Relaxed structures: P-3m1 Pr2O3(0001) on P63/mmc MoTe2(0001)

7 cells of Pr2O3(0001) on 9 of MoTe2(0001), with [1-540] along [11-20]; the film is strained by +3.6% and +3.6% in the plane and −5.0% along its normal. The learned potential PET-MAD placed the film on the substrate, for up to three pairs of terminations. DFT then relaxed up to 6 Å on each side of the interface, with the rest of the substrate held and the rest of the film rigid, and the same atoms of each slab alone.

The interface (36 Mo, 63 O, 42 Pr and 72 Te atoms), relaxed in r2SCAN+rVV10:
213
Lattice="10.6375 0 0 -5.3187 9.2123 0 0 0 57.6" pbc="T T F"
Te 1.768 1.024 6.998
Te 5.314 1.024 6.998
Te 8.86 1.024 6.998
Te -0.005 4.094 6.998
Te 3.541 4.094 6.998
Te 7.087 4.094 6.998
Te -1.778 7.165 6.998
Te 1.768 7.165 6.998
Te 5.314 7.165 6.998
Mo -0.007 2.048 8.788
Mo 3.539 2.048 8.788
Mo 7.085 2.048 8.788
Mo -1.78 5.119 8.788
Mo 1.766 5.119 8.788
Mo 5.312 5.119 8.788
Mo -3.553 8.19 8.788
Mo -0.007 8.19 8.788
Mo 3.539 8.19 8.788
Te 1.767 1.024 10.581
Te 5.313 1.024 10.581
Te 8.859 1.024 10.581
Te -0.006 4.094 10.581
Te 3.54 4.094 10.581
Te 7.086 4.094 10.581
Te -1.779 7.165 10.581
Te 1.767 7.165 10.581
Te 5.313 7.165 10.581
Te 0 2.047 14.059
Te 3.546 2.047 14.059
Te 7.092 2.047 14.059
Te -1.773 5.118 14.059
Te 1.773 5.118 14.059
Te 5.319 5.118 14.059
Te -3.546 8.189 14.059
Te 0 8.189 14.059
Te 3.546 8.189 14.059
Mo 1.773 1.024 15.855
Mo 5.319 1.024 15.855
Mo 8.865 1.024 15.855
Mo 0 4.094 15.855
Mo 3.546 4.094 15.855
Mo 7.092 4.094 15.855
Mo -1.773 7.165 15.855
Mo 1.773 7.165 15.855
Mo 5.319 7.165 15.855
Te 0 2.047 17.65
Te 3.546 2.047 17.65
Te 7.092 2.047 17.65
Te -1.773 5.118 17.65
Te 1.773 5.118 17.65
Te 5.319 5.118 17.65
Te -3.546 8.189 17.65
Te 0 8.189 17.65
Te 3.546 8.189 17.65
Te 1.773 1.024 21.179
Te 5.319 1.024 21.179
Te 8.865 1.024 21.179
Te 0 4.094 21.179
Te 3.546 4.094 21.179
Te 7.092 4.094 21.179
Te -1.773 7.165 21.179
Te 1.773 7.165 21.179
Te 5.319 7.165 21.179
Mo 0 2.047 22.974
Mo 3.546 2.047 22.974
Mo 7.092 2.047 22.974
Mo -1.773 5.118 22.974
Mo 1.773 5.118 22.974
Mo 5.319 5.118 22.974
Mo -3.546 8.189 22.974
Mo 0 8.189 22.974
Mo 3.546 8.189 22.974
Te 1.773 1.024 24.77
Te 5.319 1.024 24.77
Te 8.865 1.024 24.77
Te 0 4.094 24.77
Te 3.546 4.094 24.77
Te 7.092 4.094 24.77
Te -1.773 7.165 24.77
Te 1.773 7.165 24.77
Te 5.319 7.165 24.77
Te -0.015 2.035 28.277
Te 3.547 2.042 28.284
Te 7.072 2.047 28.283
Te -1.772 5.117 28.275
Te 1.782 5.094 28.282
Te 5.321 5.131 28.278
Te -3.532 8.201 28.284
Te 0.015 8.176 28.279
Te 3.546 8.184 28.281
Mo 1.767 1.037 30.079
Mo 5.308 1.006 30.08
Mo 8.842 1.02 30.074
Mo -0.007 4.075 30.067
Mo 3.566 4.085 30.079
Mo 7.084 4.106 30.068
Mo 1.785 7.139 30.074
Mo -1.755 7.164 30.07
Mo 5.332 7.18 30.074
Te -0.036 2.039 31.869
Te 3.546 2.043 31.881
Te 7.069 2.059 31.859
Te -1.771 5.116 31.865
Te 1.775 5.082 31.858
Te 5.333 5.147 31.871
Te -3.522 8.201 31.86
Te 0.025 8.157 31.871
Te 3.546 8.183 31.861
O 8.121 1.103 34.782
O 1.99 6.423 34.775
O 5.773 7.657 34.804
O 1.23 2.42 34.947
O 5.044 3.762 34.886
O -1.023 8.997 34.923
Pr 2.024 0.164 35.401
Pr 5.843 1.606 35.39
Pr 2.703 4.21 35.401
Pr 3.517 8.137 35.401
Pr 6.418 5.55 35.549
Pr -1.027 2.714 35.554
O -1.801 5.056 35.632
Pr -0.148 6.898 35.552
O -0.357 0.654 36.843
O 4.29 5.972 36.835
O 1.296 8.512 36.84
O 7.138 2.982 36.913
O 0.846 4.659 36.919
O -2.741 7.563 36.932
O 3.538 1.999 36.953
Pr -1.796 5.072 38.238
Pr 8.036 1.088 38.321
Pr 1.31 2.485 38.303
Pr 5.048 3.659 38.308
Pr 2.046 6.353 38.323
Pr 5.804 7.746 38.321
Pr -1.114 9.045 38.306
O -1.034 2.899 38.781
O 6.581 5.486 38.788
O -0.301 6.811 38.797
O 1.97 0.294 38.947
O 3.525 8.132 38.913
O 5.773 1.498 38.953
O 2.818 4.182 38.952
O 8.08 1.115 40.685
O 1.241 2.431 40.685
O 5.04 3.747 40.685
O -1.798 5.063 40.685
O 2.001 6.379 40.685
O 5.8 7.695 40.685
O -1.038 9.011 40.685
Pr 2.003 0.237 41.267
Pr 5.802 1.553 41.267
Pr -1.037 2.869 41.267
Pr 2.762 4.186 41.267
Pr 6.562 5.502 41.267
Pr -0.277 6.818 41.267
Pr 3.522 8.134 41.267
O -0.278 0.675 42.665
O 3.521 1.992 42.665
O 7.32 3.308 42.665
O 0.481 4.624 42.665
O 4.28 5.94 42.665
O -2.558 7.256 42.665
O 1.241 8.572 42.665
Pr 8.082 1.115 44.064
Pr 1.243 2.431 44.064
Pr 5.042 3.747 44.064
Pr -1.796 5.063 44.064
Pr 2.003 6.379 44.064
Pr 5.802 7.695 44.064
Pr -1.036 9.011 44.064
O 2.003 0.237 44.647
O 5.802 1.553 44.647
O -1.037 2.869 44.647
O 2.763 4.185 44.647
O 6.562 5.501 44.647
O -0.277 6.817 44.647
O 3.522 8.133 44.647
O 8.082 1.116 46.446
O 1.244 2.432 46.446
O 5.043 3.748 46.446
O -1.796 5.064 46.446
O 2.003 6.38 46.446
O 5.803 7.696 46.446
O -1.036 9.012 46.446
Pr 2 0.235 47.067
Pr 5.799 1.551 47.067
Pr -1.039 2.867 47.067
Pr 2.76 4.183 47.067
Pr 6.559 5.499 47.067
Pr -0.279 6.815 47.067
Pr 3.52 8.131 47.067
O -0.275 0.683 48.491
O 3.524 2 48.491
O 7.323 3.316 48.491
O 0.485 4.632 48.491
O 4.284 5.948 48.491
O -2.555 7.264 48.491
O 1.245 8.58 48.491
Pr 8.082 1.109 49.975
Pr 1.244 2.425 49.975
Pr 5.043 3.741 49.975
Pr -1.796 5.058 49.975
Pr 2.003 6.373 49.975
Pr 5.803 7.69 49.975
Pr -1.036 9.006 49.975
O 2.003 0.234 50.539
O 5.802 1.55 50.539
O -1.036 2.866 50.539
O 2.763 4.182 50.539
O 6.562 5.498 50.539
O -0.276 6.814 50.539
O 3.523 8.13 50.539

The strained slab of P-3m1 Pr2O3(0001) alone (63 O and 42 Pr atoms), relaxed in r2SCAN+rVV10:
105
Lattice="10.6375 0 0 -5.3187 9.2123 0 0 0 30.24" pbc="T T F"
O 8.066 1.106 7.264
O 1.256 2.423 7.259
O -1.798 5.08 7.261
O 5.08 3.715 7.579
O 1.952 6.36 7.571
O 5.807 7.743 7.588
Pr -1.038 2.868 7.909
Pr 2.774 4.105 7.977
Pr 6.626 5.554 7.979
Pr 3.439 8.16 7.977
Pr -0.337 6.627 8.149
Pr 1.867 0.388 8.151
Pr 5.993 1.599 8.153
O -1.039 9.013 8.216
O -0.272 0.883 9.395
O 7.49 3.205 9.394
O 0.307 4.531 9.394
O 3.233 2.288 9.503
O -2.667 6.861 9.507
O 1.639 8.666 9.505
O 4.275 5.936 9.576
Pr -1.039 9.007 10.814
Pr 8.143 1.117 10.912
Pr 1.206 2.483 10.913
Pr 4.927 3.787 10.883
Pr -1.826 5.006 10.913
Pr 2.092 6.454 10.885
Pr 5.821 7.576 10.882
O 2.011 0.199 11.355
O 5.763 1.561 11.353
O -0.251 6.843 11.359
O 2.712 4.253 11.532
O 6.524 5.425 11.53
O 3.606 8.14 11.53
O -1.039 2.868 11.562
O 8.079 1.113 13.275
O 1.241 2.429 13.275
O 5.04 3.745 13.275
O -1.798 5.061 13.275
O 2.001 6.377 13.275
O 5.8 7.693 13.275
O -1.039 9.009 13.275
Pr 2.002 0.235 13.856
Pr 5.801 1.551 13.856
Pr -1.037 2.868 13.856
Pr 2.762 4.184 13.856
Pr 6.561 5.5 13.856
Pr -0.277 6.816 13.856
Pr 3.522 8.132 13.856
O -0.279 0.673 15.254
O 3.52 1.99 15.254
O 7.319 3.306 15.254
O 0.481 4.622 15.254
O 4.28 5.938 15.254
O -2.558 7.254 15.254
O 1.241 8.57 15.254
Pr 8.081 1.113 16.653
Pr 1.243 2.429 16.653
Pr 5.042 3.745 16.653
Pr -1.797 5.061 16.653
Pr 2.002 6.377 16.653
Pr 5.802 7.693 16.653
Pr -1.037 9.009 16.653
O 2.002 0.235 17.236
O 5.801 1.551 17.236
O -1.037 2.867 17.236
O 2.762 4.183 17.236
O 6.561 5.499 17.236
O -0.277 6.815 17.236
O 3.522 8.131 17.236
O 8.082 1.114 19.035
O 1.243 2.43 19.035
O 5.042 3.746 19.035
O -1.796 5.062 19.035
O 2.003 6.378 19.035
O 5.802 7.694 19.035
O -1.036 9.011 19.035
Pr 2 0.233 19.656
Pr 5.799 1.549 19.656
Pr -1.039 2.865 19.656
Pr 2.76 4.181 19.656
Pr 6.559 5.497 19.656
Pr -0.28 6.813 19.656
Pr 3.52 8.129 19.656
O -0.276 0.681 21.081
O 3.523 1.998 21.081
O 7.323 3.314 21.081
O 0.484 4.63 21.081
O 4.283 5.946 21.081
O -2.555 7.262 21.081
O 1.244 8.578 21.081
Pr 8.081 1.107 22.564
Pr 1.243 2.423 22.564
Pr 5.042 3.74 22.564
Pr -1.796 5.056 22.564
Pr 2.003 6.371 22.564
Pr 5.802 7.688 22.564
Pr -1.036 9.004 22.564
O 2.003 0.232 23.129
O 5.802 1.548 23.129
O -1.036 2.864 23.129
O 2.763 4.18 23.129
O 6.562 5.496 23.129
O -0.277 6.812 23.129
O 3.522 8.128 23.129
